Relaxed surfaces of Pd4Pt4Bi (I4/mmm)

Miller indices refer to the conventional cell with roughly a = 8.6 Å, c = 4.0 Å. A slab's termination, or an adsorbate's site, needn't be the most stable one. Unless it was free, the lattice is the bulk crystal's, which may come from another functional.

A (301) slab (4 Bi, 16 Pd and 16 Pt atoms), relaxed in RPBE:
36
Lattice="8.6012 0 0 4.2305 7.4888 0 0 0 21.5754" pbc="T T F"
Bi 2.843 1.659 7.131
Pd 8.493 1.672 7.232
Pd 5.633 6.572 7.232
Pd 5.716 1.618 7.313
Pd 4.22 4.181 7.313
Pt 11.287 6.587 7.303
Pt 7.098 4.142 7.378
Pt 9.883 4.201 7.369
Pt 8.519 6.539 7.369
Bi 12.815 7.479 9.545
Pd 5.68 0.023 9.646
Pt 4.269 2.491 9.618
Pt 7.104 2.528 9.642
Pd 10.006 2.505 9.604
Pd 2.814 4.934 9.646
Pt 5.695 4.942 9.642
Pd 7.103 7.48 9.604
Pt 8.502 4.962 9.684
Pt 1.51 0.881 11.891
Pt 4.317 0.901 11.934
Pd 7.198 0.909 11.929
Pt 2.908 3.315 11.934
Pd 4.331 5.82 11.929
Pd 8.606 3.338 11.972
Pt 5.743 3.352 11.958
Pd 7.139 5.851 11.972
Bi 10.028 5.852 12.03
Pt 8.729 1.642 14.207
Pt 2.914 1.701 14.197
Pt 5.723 6.793 14.207
Pd 5.791 1.661 14.262
Pd 4.295 4.225 14.262
Pd 10.119 4.17 14.343
Pt 11.556 6.744 14.273
Pd 8.608 6.76 14.343
Bi 7.169 4.184 14.445

A (301) slab with H added as an adsorbate (4 Bi, 1 H, 16 Pd and 16 Pt atoms), relaxed in RPBE with the first 18 atoms held:
37
Lattice="8.6012 0 0 4.2305 7.4888 0 0 0 21.5754" pbc="T T F"
Bi 2.843 1.659 5.881
Pd 8.493 1.672 5.982
Pd 5.633 6.572 5.982
Pd 5.716 1.618 6.063
Pt 7.098 4.142 6.128
Pd 4.22 4.181 6.063
Pt 9.883 4.201 6.119
Pt 8.519 6.539 6.119
Pt 11.287 6.587 6.053
Bi 12.815 7.479 8.295
Pd 5.68 0.023 8.396
Pt 4.269 2.491 8.368
Pt 7.104 2.528 8.392
Pd 10.006 2.505 8.354
Pd 2.814 4.934 8.396
Pt 5.695 4.942 8.392
Pt 8.502 4.962 8.434
Pd 7.103 7.48 8.354
Pt 1.507 0.88 10.649
Pt 4.315 0.893 10.694
Pd 7.202 0.904 10.693
Pt 2.9 3.318 10.694
Pt 5.738 3.349 10.708
Pd 8.608 3.344 10.725
Pd 4.329 5.826 10.693
Pd 7.145 5.85 10.725
Bi 10.035 5.857 10.796
Pt 8.732 1.65 12.959
Pt 2.916 1.701 12.957
Pd 5.786 1.675 13.011
Pd 4.305 4.213 13.011
Pt 5.731 6.79 12.959
Pt 11.562 6.748 13.121
Bi 7.162 4.18 13.202
Pd 10.109 4.175 13.175
Pd 8.607 6.748 13.173
H 10.248 5.972 13.947

A (301) slab with H added as an adsorbate (4 Bi, 1 H, 16 Pd and 16 Pt atoms), relaxed in RPBE with the first 18 atoms held:
37
Lattice="8.6012 0 0 4.2305 7.4888 0 0 0 21.5754" pbc="T T F"
Bi 2.843 1.659 5.881
Pd 8.493 1.672 5.982
Pd 5.633 6.572 5.982
Pd 5.716 1.618 6.063
Pt 7.098 4.142 6.128
Pd 4.22 4.181 6.063
Pt 9.883 4.201 6.119
Pt 8.519 6.539 6.119
Pt 11.287 6.587 6.053
Bi 12.815 7.479 8.295
Pd 5.68 0.023 8.396
Pt 4.269 2.491 8.368
Pt 7.104 2.528 8.392
Pd 10.006 2.505 8.354
Pd 2.814 4.934 8.396
Pt 5.695 4.942 8.392
Pt 8.502 4.962 8.434
Pd 7.103 7.48 8.354
Pt 1.501 0.879 10.643
Pt 4.315 0.896 10.686
Pd 7.195 0.908 10.696
Pt 2.902 3.313 10.687
Pd 8.606 3.345 10.722
Pt 5.734 3.353 10.715
Pd 4.327 5.829 10.69
Pd 7.138 5.848 10.719
Bi 10.035 5.857 10.799
Pt 2.914 1.692 12.95
Pd 5.777 1.676 13.017
Pt 8.726 1.658 12.952
Pd 4.299 4.224 13.03
Pt 5.737 6.803 12.955
Pd 10.102 4.154 13.149
Pd 8.601 6.763 13.107
Pt 11.549 6.781 13.101
Bi 7.157 4.195 13.209
H 11.281 5.339 13.966

A (301) slab with H added as an adsorbate (4 Bi, 1 H, 16 Pd and 16 Pt atoms), relaxed in RPBE with the first 18 atoms held:
37
Lattice="8.6012 0 0 4.2305 7.4888 0 0 0 21.5754" pbc="T T F"
Bi 2.843 1.659 5.881
Pd 8.493 1.672 5.982
Pd 5.633 6.572 5.982
Pd 5.716 1.618 6.063
Pt 7.098 4.142 6.128
Pd 4.22 4.181 6.063
Pt 9.883 4.201 6.119
Pt 8.519 6.539 6.119
Pt 11.287 6.587 6.053
Bi 12.815 7.479 8.295
Pd 5.68 0.023 8.396
Pt 4.269 2.491 8.368
Pt 7.104 2.528 8.392
Pd 10.006 2.505 8.354
Pd 2.814 4.934 8.396
Pt 5.695 4.942 8.392
Pt 8.502 4.962 8.434
Pd 7.103 7.48 8.354
Pt 1.516 0.885 10.665
Pt 4.322 0.905 10.689
Pd 7.197 0.915 10.697
Pt 2.914 3.318 10.689
Pd 8.608 3.339 10.721
Pt 5.748 3.355 10.709
Pd 4.337 5.817 10.697
Pd 7.141 5.853 10.721
Bi 10.033 5.856 10.781
Pt 8.715 1.646 12.972
Pt 2.887 1.685 12.974
Pd 5.815 1.669 13.049
Pd 4.313 4.243 13.049
Pt 11.55 6.741 13.038
Pt 5.72 6.779 12.972
Pd 10.115 4.189 13.1
Pd 8.622 6.746 13.1
Bi 7.2 4.202 13.207
H 4.154 2.424 13.831

A (301) slab with H added as an adsorbate (4 Bi, 1 H, 16 Pd and 16 Pt atoms), relaxed in RPBE with the first 18 atoms held:
37
Lattice="8.6012 0 0 4.2305 7.4888 0 0 0 21.5754" pbc="T T F"
Bi 2.843 1.659 5.881
Pd 8.493 1.672 5.982
Pd 5.633 6.572 5.982
Pd 5.716 1.618 6.063
Pt 7.098 4.142 6.128
Pd 4.22 4.181 6.063
Pt 9.883 4.201 6.119
Pt 8.519 6.539 6.119
Pt 11.287 6.587 6.053
Bi 12.815 7.479 8.295
Pd 5.68 0.023 8.396
Pt 4.269 2.491 8.368
Pt 7.104 2.528 8.392
Pd 10.006 2.505 8.354
Pd 2.814 4.934 8.396
Pt 5.695 4.942 8.392
Pt 8.502 4.962 8.434
Pd 7.103 7.48 8.354
Pt 1.482 0.902 10.673
Pt 4.31 0.91 10.691
Pd 7.203 0.926 10.712
Pt 2.893 3.322 10.69
Pd 8.596 3.338 10.732
Pt 5.735 3.355 10.713
Pd 4.319 5.83 10.679
Pd 7.122 5.859 10.714
Bi 10.017 5.857 10.793
Pt 2.913 1.699 12.95
Pt 5.714 6.789 12.943
Pd 5.772 1.668 13.034
Pd 4.275 4.226 13.013
Pt 11.531 6.73 13.032
Pt 8.707 1.645 13.094
Pd 10.103 4.17 13.117
Pd 8.601 6.766 13.108
Bi 7.147 4.212 13.192
H 8.645 1.675 14.655

A (301) slab with CO added as an adsorbate (4 Bi, 1 C, 1 O, 16 Pd and 16 Pt atoms), relaxed in RPBE with the first 18 atoms held:
38
Lattice="8.6012 0 0 4.2305 7.4888 0 0 0 21.5754" pbc="T T F"
Bi 2.843 1.659 5.881
Pd 8.493 1.672 5.982
Pd 5.633 6.572 5.982
Pd 5.716 1.618 6.063
Pt 7.098 4.142 6.128
Pd 4.22 4.181 6.063
Pt 9.883 4.201 6.119
Pt 8.519 6.539 6.119
Pt 11.287 6.587 6.053
Bi 12.815 7.479 8.295
Pd 5.68 0.023 8.396
Pt 4.269 2.491 8.368
Pt 7.104 2.528 8.392
Pd 10.006 2.505 8.354
Pd 2.814 4.934 8.396
Pt 5.695 4.942 8.392
Pt 8.502 4.962 8.434
Pd 7.103 7.48 8.354
Pt 1.497 0.871 10.65
Pt 4.308 0.884 10.697
Pd 7.192 0.886 10.704
Pt 2.891 3.312 10.697
Pt 5.728 3.341 10.697
Pd 8.604 3.335 10.731
Pd 4.311 5.823 10.704
Pd 7.137 5.848 10.731
Bi 10.021 5.847 10.766
Pt 8.728 1.648 12.959
Pt 2.907 1.692 12.955
Pd 5.772 1.674 13.009
Pd 4.301 4.196 13.008
Pt 5.73 6.784 12.96
Bi 7.125 4.154 13.186
Pd 10.104 4.202 13.218
Pd 8.631 6.723 13.223
Pt 11.562 6.742 13.209
C 10.254 5.976 14.502
O 10.116 5.893 15.682

A (301) slab with CO added as an adsorbate (4 Bi, 1 C, 1 O, 16 Pd and 16 Pt atoms), relaxed in RPBE with the first 18 atoms held:
38
Lattice="8.6012 0 0 4.2305 7.4888 0 0 0 21.5754" pbc="T T F"
Bi 2.843 1.659 5.881
Pd 8.493 1.672 5.982
Pd 5.633 6.572 5.982
Pd 5.716 1.618 6.063
Pt 7.098 4.142 6.128
Pd 4.22 4.181 6.063
Pt 9.883 4.201 6.119
Pt 8.519 6.539 6.119
Pt 11.287 6.587 6.053
Bi 12.815 7.479 8.295
Pd 5.68 0.023 8.396
Pt 4.269 2.491 8.368
Pt 7.104 2.528 8.392
Pd 10.006 2.505 8.354
Pd 2.814 4.934 8.396
Pt 5.695 4.942 8.392
Pt 8.502 4.962 8.434
Pd 7.103 7.48 8.354
Pt 1.526 0.891 10.725
Pt 4.3 0.91 10.709
Pd 7.198 0.903 10.674
Pt 2.907 3.296 10.709
Pt 5.738 3.349 10.713
Pd 8.598 3.331 10.717
Pd 4.326 5.823 10.675
Pd 7.13 5.848 10.717
Bi 10.018 5.846 10.766
Pd 5.804 1.64 13.01
Pt 8.647 1.63 12.962
Pd 4.283 4.246 13.01
Pt 5.672 6.726 12.962
Pt 11.516 6.72 13.031
Pt 2.895 1.688 13.1
Pd 10.082 4.188 13.087
Pd 8.606 6.717 13.086
Bi 7.153 4.174 13.212
C 2.985 1.739 14.938
O 3.04 1.771 16.096
